Relaxed structures: F-43m InP(110) on Pnma CaSnO3(010)

4 cells of InP(110) on 3 of CaSnO3(010), with [001] along [100]; the film is strained by −0.7% and −3.5% in the plane and +2.0% along its normal. The learned potential PET-MAD placed the film on the substrate, for up to three pairs of terminations. DFT then relaxed up to 6 Å on each side of the interface, with the rest of the substrate held and the rest of the film rigid, and the same atoms of each slab alone.

The interface (30 Ca, 44 In, 90 O, 44 P and 30 Sn atoms), relaxed in r2SCAN+rVV10:
238
Lattice="0 5.6828 0 -16.5303 0 0 0 0 56" pbc="T T F"
O -13.304 2.615 7.173
O -7.794 2.615 7.173
O -2.284 2.615 7.173
O -11.492 5.455 7.174
O -5.982 5.455 7.174
O -0.472 5.455 7.174
Ca -13.647 0.353 7.362
Ca -8.137 0.353 7.362
Ca -2.627 0.353 7.362
Ca -11.146 3.196 7.363
Ca -5.636 3.196 7.363
Ca -0.126 3.196 7.363
O -15.492 1.751 8.738
O -9.982 1.751 8.738
O -4.472 1.751 8.738
O -14.812 4.591 8.739
O -9.302 4.591 8.739
O -3.792 4.591 8.739
Sn -16.512 0.011 9.131
Sn -11.002 0.011 9.131
Sn -5.492 0.011 9.131
Sn -13.792 2.852 9.13
Sn -8.282 2.852 9.13
Sn -2.772 2.852 9.13
O -12.726 1.102 9.551
O -7.216 1.102 9.551
O -1.706 1.102 9.551
O -12.067 3.944 9.551
O -6.557 3.944 9.551
O -1.047 3.944 9.551
O -15.959 0.222 11.105
O -10.449 0.222 11.105
O -4.939 0.222 11.105
Ca -11.091 2.531 11.118
Ca -5.581 2.531 11.118
Ca -0.071 2.531 11.118
O -14.346 3.063 11.105
O -8.836 3.063 11.105
O -3.326 3.063 11.105
Ca -13.705 5.372 11.118
Ca -8.195 5.372 11.118
Ca -2.684 5.372 11.118
O -12.689 1.141 12.647
O -7.178 1.141 12.647
O -1.668 1.141 12.647
O -12.107 3.982 12.647
O -6.597 3.982 12.647
O -1.087 3.982 12.647
Sn -11.02 0 13.073
Sn -5.51 0 13.073
Sn 0 0 13.073
Sn -13.775 2.841 13.073
Sn -8.265 2.841 13.073
Sn -2.755 2.841 13.073
O -15.444 1.7 13.498
O -9.934 1.7 13.498
O -4.423 1.7 13.498
O -14.862 4.542 13.498
O -9.352 4.542 13.498
O -3.842 4.542 13.498
Ca -13.853 0.306 15.044
Ca -8.342 0.306 15.044
Ca -2.832 0.306 15.044
O -13.206 2.624 15.044
O -7.695 2.624 15.044
O -2.185 2.624 15.044
Ca -16.453 3.147 15.044
Ca -10.943 3.147 15.044
Ca -5.433 3.147 15.044
O -11.59 5.465 15.044
O -6.08 5.465 15.044
O -0.57 5.465 15.044
O -15.444 1.7 16.59
O -9.934 1.7 16.59
O -4.423 1.7 16.59
O -14.862 4.542 16.59
O -9.352 4.542 16.59
O -3.842 4.542 16.59
Sn -11.02 0 17.016
Sn -5.51 0 17.016
Sn 0 0 17.016
Sn -13.775 2.841 17.016
Sn -8.265 2.841 17.016
Sn -2.755 2.841 17.016
O -12.689 1.141 17.441
O -7.178 1.141 17.441
O -1.668 1.141 17.441
O -12.107 3.982 17.441
O -6.597 3.982 17.441
O -1.087 3.982 17.441
O -15.961 0.218 18.987
O -10.45 0.218 18.987
O -4.94 0.218 18.987
Ca -11.098 2.535 18.987
Ca -5.588 2.535 18.987
Ca -0.077 2.535 18.987
O -14.345 3.059 18.987
O -8.835 3.059 18.987
O -3.325 3.059 18.987
Ca -13.698 5.377 18.987
Ca -8.188 5.377 18.987
Ca -2.678 5.377 18.987
O -7.182 1.138 20.509
O -1.637 1.149 20.483
O -6.61 3.99 20.495
O -1.073 3.994 20.49
O -12.697 1.143 20.605
O -12.111 3.981 20.606
Sn -8.279 2.842 20.926
Sn -2.729 2.834 20.91
Sn -5.51 5.681 20.931
Sn -11.019 0.01 21.01
Sn -0.011 0 20.961
Sn -13.774 2.846 21
O -4.396 1.685 21.311
O -3.839 4.524 21.319
O -15.42 1.688 21.402
O -9.95 1.719 21.389
O -14.866 4.535 21.411
O -9.357 4.554 21.351
O -7.595 2.603 22.818
O -2.102 2.646 22.829
Ca -5.395 3.162 22.782
Ca -8.264 0.283 22.862
Ca -2.874 0.255 22.901
Ca -16.393 3.179 22.912
O -6.067 5.414 22.894
O -0.63 5.44 22.928
Ca -13.927 0.318 22.983
Ca -10.981 3.128 23.01
O -13.245 2.662 23.133
O -11.607 5.515 23.06
O -4.429 1.656 24.225
O -9.27 4.385 24.253
O -4 4.399 24.323
O -15.421 1.641 24.394
O -9.823 1.647 24.374
O -15.1 4.561 24.443
Sn -8.139 2.782 24.732
Sn -2.824 2.782 24.692
Sn -5.501 0.062 24.871
Sn -0.16 0.15 24.927
Sn -10.744 5.641 24.949
O -7.251 1.033 25.099
O -1.982 1.003 25.083
Sn -13.941 2.961 25.088
O -11.691 3.881 25.486
O -6.605 3.89 25.456
O -1.432 3.912 25.566
O -12.398 0.9 26.019
P -9.073 5.588 27.262
P -4.671 5.674 27.332
P -12.859 0.153 27.411
In -2.331 4.665 27.37
P -0.132 0.127 27.503
In -14.78 4.155 27.509
In -6.85 4.357 27.526
In -11.074 4.064 27.602
In -8.886 1.206 29.417
In -4.645 1.486 29.396
P -2.566 2.951 29.355
In -0.462 1.574 29.549
P -6.835 2.746 29.468
In -12.954 1.395 29.61
P -10.865 2.728 29.658
P -14.899 2.936 29.688
P -4.668 0.049 31.555
P -0.575 0.067 31.609
In -6.708 4.202 31.584
In -2.619 4.237 31.58
P -8.759 5.674 31.643
In -15.028 4.35 31.736
In -10.821 4.254 31.665
P -12.904 5.661 31.68
In -12.926 1.407 33.752
In -8.793 1.407 33.752
In -4.66 1.407 33.752
In -0.528 1.407 33.752
P -14.992 2.856 33.752
P -10.859 2.856 33.752
P -6.727 2.856 33.752
P -2.594 2.856 33.752
P -12.925 0.015 35.874
P -8.793 0.015 35.874
P -4.66 0.015 35.874
P -0.528 0.015 35.874
In -14.992 4.249 35.874
In -10.859 4.249 35.874
In -6.727 4.249 35.874
In -2.594 4.249 35.874
In -12.926 1.407 37.996
In -8.793 1.407 37.996
In -4.66 1.407 37.996
In -0.528 1.407 37.996
P -14.992 2.856 37.996
P -10.859 2.856 37.996
P -6.727 2.856 37.996
P -2.594 2.856 37.996
P -12.925 0.015 40.118
P -8.793 0.015 40.118
P -4.66 0.015 40.118
P -0.528 0.015 40.118
In -14.992 4.249 40.118
In -10.859 4.249 40.118
In -6.727 4.249 40.118
In -2.594 4.249 40.118
In -12.926 1.407 42.24
In -8.793 1.407 42.24
In -4.66 1.407 42.24
In -0.528 1.407 42.24
P -14.992 2.856 42.24
P -10.859 2.856 42.24
P -6.727 2.856 42.24
P -2.594 2.856 42.24
In -14.991 4.269 44.328
In -10.858 4.269 44.328
In -6.726 4.269 44.328
In -2.593 4.269 44.328
P -12.925 0.045 44.385
P -8.792 0.045 44.385
P -4.66 0.045 44.385
P -0.527 0.045 44.385
P -14.991 2.861 46.451
P -10.859 2.861 46.451
P -6.726 2.861 46.451
P -2.594 2.861 46.451
In -12.925 1.413 46.561
In -8.792 1.413 46.561
In -4.66 1.413 46.561
In -0.527 1.413 46.561
In -14.995 4.665 48.182
In -10.862 4.665 48.182
In -6.73 4.665 48.182
In -2.597 4.665 48.182
P -12.928 0.219 48.844
P -8.795 0.219 48.844
P -4.663 0.219 48.844
P -0.53 0.219 48.844

The strained slab of F-43m InP(110) alone (44 In and 44 P atoms), relaxed in r2SCAN+rVV10:
88
Lattice="0 5.6828 0 -16.5303 0 0 0 0 35.84" pbc="T T F"
P -12.941 0.237 7.058
P -8.808 0.237 7.058
P -4.676 0.237 7.058
P -0.543 0.237 7.058
In -15.007 4.678 7.721
In -10.874 4.678 7.721
In -6.742 4.678 7.721
In -2.609 4.678 7.721
In -12.939 1.415 9.337
In -8.807 1.415 9.337
In -4.674 1.415 9.337
In -0.542 1.415 9.337
P -15.006 2.872 9.462
P -10.873 2.872 9.462
P -6.74 2.872 9.462
P -2.608 2.872 9.462
P -12.94 0.059 11.524
P -8.808 0.059 11.524
P -4.675 0.059 11.524
P -0.543 0.059 11.524
In -15.007 4.284 11.582
In -10.874 4.284 11.582
In -6.742 4.284 11.582
In -2.609 4.284 11.582
In -12.942 1.419 13.674
In -8.809 1.419 13.674
In -4.677 1.419 13.674
In -0.544 1.419 13.674
P -15.008 2.868 13.674
P -10.875 2.868 13.674
P -6.743 2.868 13.674
P -2.61 2.868 13.674
P -12.942 0.026 15.796
P -8.809 0.026 15.796
P -4.676 0.026 15.796
P -0.544 0.026 15.796
In -15.008 4.261 15.796
In -10.876 4.261 15.796
In -6.743 4.261 15.796
In -2.61 4.261 15.796
In -12.942 1.419 17.918
In -8.809 1.419 17.918
In -4.677 1.419 17.918
In -0.544 1.419 17.918
P -15.008 2.868 17.918
P -10.875 2.868 17.918
P -6.743 2.868 17.918
P -2.61 2.868 17.918
P -12.942 0.026 20.04
P -8.809 0.026 20.04
P -4.676 0.026 20.04
P -0.544 0.026 20.04
In -15.008 4.261 20.04
In -10.876 4.261 20.04
In -6.743 4.261 20.04
In -2.61 4.261 20.04
In -12.942 1.419 22.162
In -8.809 1.419 22.162
In -4.677 1.419 22.162
In -0.544 1.419 22.162
P -15.008 2.868 22.162
P -10.875 2.868 22.162
P -6.743 2.868 22.162
P -2.61 2.868 22.162
In -15.007 4.281 24.25
In -10.874 4.281 24.25
In -6.742 4.281 24.25
In -2.609 4.281 24.25
P -12.941 0.057 24.307
P -8.809 0.057 24.307
P -4.676 0.057 24.307
P -0.543 0.057 24.307
P -15.007 2.873 26.373
P -10.875 2.873 26.373
P -6.742 2.873 26.373
P -2.61 2.873 26.373
In -12.941 1.425 26.484
In -8.808 1.425 26.484
In -4.676 1.425 26.484
In -0.543 1.425 26.484
In -15.011 4.677 28.104
In -10.879 4.677 28.104
In -6.746 4.677 28.104
In -2.613 4.677 28.104
P -12.944 0.231 28.767
P -8.811 0.231 28.767
P -4.679 0.231 28.767
P -0.546 0.231 28.767

The interface (30 Ca, 44 In, 90 O, 44 P and 30 Sn atoms), relaxed in r2SCAN+rVV10:
238
Lattice="0 5.6828 0 -16.5303 0 0 0 0 56" pbc="T T F"
O -12.762 1.106 6.936
O -7.252 1.106 6.936
O -1.742 1.106 6.936
O -12.035 3.949 6.935
O -6.525 3.949 6.935
O -1.015 3.949 6.935
Sn -11.111 0.029 7.347
Sn -5.601 0.029 7.347
Sn -0.091 0.029 7.347
Sn -13.683 2.871 7.346
Sn -8.173 2.871 7.346
Sn -2.663 2.871 7.346
O -15.357 1.613 7.684
O -9.847 1.613 7.684
O -4.337 1.613 7.684
O -14.948 4.454 7.685
O -9.438 4.454 7.685
O -3.928 4.454 7.685
Ca -13.877 0.288 9.217
Ca -8.367 0.288 9.217
Ca -2.856 0.288 9.217
Ca -16.429 3.129 9.218
Ca -10.919 3.129 9.218
Ca -5.409 3.129 9.218
O -13.198 2.624 9.3
O -7.688 2.624 9.3
O -2.178 2.624 9.3
O -11.598 5.465 9.301
O -6.087 5.465 9.301
O -0.577 5.465 9.301
O -15.44 1.69 10.804
O -9.93 1.69 10.804
O -4.42 1.69 10.804
O -14.867 4.531 10.805
O -9.357 4.531 10.805
O -3.847 4.531 10.805
Sn -13.776 2.835 11.258
Sn -8.265 2.835 11.258
Sn -2.755 2.835 11.258
Sn -11.02 5.676 11.259
Sn -5.51 5.676 11.259
Sn 0 5.676 11.259
O -12.689 1.141 11.682
O -7.178 1.141 11.682
O -1.668 1.141 11.682
O -12.107 3.982 11.682
O -6.597 3.982 11.682
O -1.087 3.982 11.682
O -15.961 0.218 13.228
O -10.45 0.218 13.228
O -4.94 0.218 13.228
Ca -11.098 2.535 13.228
Ca -5.588 2.535 13.228
Ca -0.077 2.535 13.228
O -14.345 3.059 13.228
O -8.835 3.059 13.228
O -3.325 3.059 13.228
Ca -13.698 5.377 13.228
Ca -8.188 5.377 13.228
Ca -2.678 5.377 13.228
O -12.689 1.141 14.774
O -7.178 1.141 14.774
O -1.668 1.141 14.774
O -12.107 3.982 14.774
O -6.597 3.982 14.774
O -1.087 3.982 14.774
Sn -11.02 0 15.199
Sn -5.51 0 15.199
Sn 0 0 15.199
Sn -13.775 2.841 15.199
Sn -8.265 2.841 15.199
Sn -2.755 2.841 15.199
O -15.444 1.7 15.625
O -9.934 1.7 15.625
O -4.423 1.7 15.625
O -14.862 4.542 15.625
O -9.352 4.542 15.625
O -3.842 4.542 15.625
Ca -13.853 0.306 17.171
Ca -8.342 0.306 17.171
Ca -2.832 0.306 17.171
O -13.206 2.624 17.171
O -7.695 2.624 17.171
O -2.185 2.624 17.171
Ca -16.453 3.147 17.171
Ca -10.943 3.147 17.171
Ca -5.433 3.147 17.171
O -11.59 5.465 17.171
O -6.08 5.465 17.171
O -0.57 5.465 17.171
O -15.444 1.7 18.716
O -9.934 1.7 18.716
O -4.423 1.7 18.716
O -14.862 4.542 18.716
O -9.352 4.542 18.716
O -3.842 4.542 18.716
Sn -11.02 0 19.142
Sn -5.51 0 19.142
Sn 0 0 19.142
Sn -13.775 2.841 19.142
Sn -8.265 2.841 19.142
Sn -2.755 2.841 19.142
O -12.689 1.141 19.567
O -7.178 1.141 19.567
O -1.668 1.141 19.567
O -12.107 3.982 19.567
O -6.597 3.982 19.567
O -1.087 3.982 19.567
O -15.957 0.21 21.113
O -10.463 0.214 21.1
O -4.901 0.238 21.111
Ca -11.081 2.543 21.114
Ca -5.581 2.538 21.075
Ca -0.079 2.521 21.069
O -14.347 3.062 21.113
O -8.833 3.074 21.094
O -3.326 3.066 21.116
Ca -13.7 5.368 21.113
Ca -8.18 5.372 21.115
Ca -2.671 5.361 21.1
O -7.147 1.157 22.58
O -1.685 1.165 22.605
O -1.045 3.919 22.628
O -6.535 3.958 22.63
O -12.735 1.116 22.692
O -12.098 3.928 22.711
Sn -10.975 0.032 23.064
Sn -5.478 0.03 23.071
Sn -0.021 0.02 23.074
Sn -13.792 2.821 23.097
Sn -8.254 2.848 23.07
Sn -2.733 2.845 23.113
O -9.995 1.801 23.407
O -9.268 4.612 23.448
O -15.431 1.687 23.504
O -14.836 4.535 23.521
O -3.775 4.545 23.517
O -4.362 1.719 23.601
Ca -16.506 3.244 24.787
Ca -5.631 3.251 24.847
Ca -13.661 0.254 24.936
Ca -11.094 3.23 24.855
O -0.638 5.437 24.92
Ca -8.146 0.33 24.965
Ca -2.757 0.318 24.991
O -7.783 2.578 25.007
O -11.477 5.496 24.957
O -6.006 5.483 24.971
O -2.106 2.548 25.241
O -13.364 2.562 25.237
In -1.731 3.031 27.405
P -15.969 4.276 27.407
P -3.791 4.473 27.441
In -13.83 2.943 27.465
P -11.826 4.449 27.582
P -7.839 4.44 27.589
In -9.844 3.158 28.29
In -5.784 3.217 28.25
P -1.54 1.435 29.52
P -14.004 1.383 29.585
In -16.041 5.535 29.591
In -3.558 5.635 29.704
In -7.783 0 29.81
In -12.018 5.564 29.827
P -9.907 1.319 29.923
P -5.673 1.378 29.885
In -14.043 2.711 31.798
In -1.552 2.715 31.783
P -16.062 4.248 31.823
P -3.595 4.241 31.847
P -11.97 4.177 31.928
P -7.773 4.231 31.894
In -9.86 2.818 31.959
In -5.678 2.833 31.961
P -13.983 1.375 33.998
P -9.85 1.375 33.998
P -5.718 1.375 33.998
P -1.585 1.375 33.998
In -16.049 5.609 33.998
In -11.917 5.609 33.998
In -7.784 5.609 33.998
In -3.652 5.609 33.998
In -13.983 2.767 36.12
In -9.851 2.767 36.12
In -5.718 2.767 36.12
In -1.585 2.767 36.12
P -16.049 4.216 36.12
P -11.917 4.216 36.12
P -7.784 4.216 36.12
P -3.652 4.216 36.12
P -13.983 1.375 38.242
P -9.85 1.375 38.242
P -5.718 1.375 38.242
P -1.585 1.375 38.242
In -16.049 5.609 38.242
In -11.917 5.609 38.242
In -7.784 5.609 38.242
In -3.652 5.609 38.242
In -13.983 2.767 40.364
In -9.851 2.767 40.364
In -5.718 2.767 40.364
In -1.585 2.767 40.364
P -16.049 4.216 40.364
P -11.917 4.216 40.364
P -7.784 4.216 40.364
P -3.652 4.216 40.364
P -13.983 1.375 42.486
P -9.85 1.375 42.486
P -5.718 1.375 42.486
P -1.585 1.375 42.486
In -16.049 5.609 42.486
In -11.917 5.609 42.486
In -7.784 5.609 42.486
In -3.652 5.609 42.486
In -13.982 2.788 44.574
In -9.85 2.788 44.574
In -5.717 2.788 44.574
In -1.584 2.788 44.574
P -16.049 4.246 44.631
P -11.916 4.246 44.631
P -7.784 4.246 44.631
P -3.651 4.246 44.631
P -13.982 1.38 46.697
P -9.85 1.38 46.697
P -5.717 1.38 46.697
P -1.585 1.38 46.697
In -16.049 5.614 46.808
In -11.916 5.614 46.808
In -7.784 5.614 46.808
In -3.651 5.614 46.808
In -13.986 3.184 48.428
In -9.854 3.184 48.428
In -5.721 3.184 48.428
In -1.588 3.184 48.428
P -16.052 4.42 49.09
P -11.919 4.42 49.09
P -7.787 4.42 49.09
P -3.654 4.42 49.09
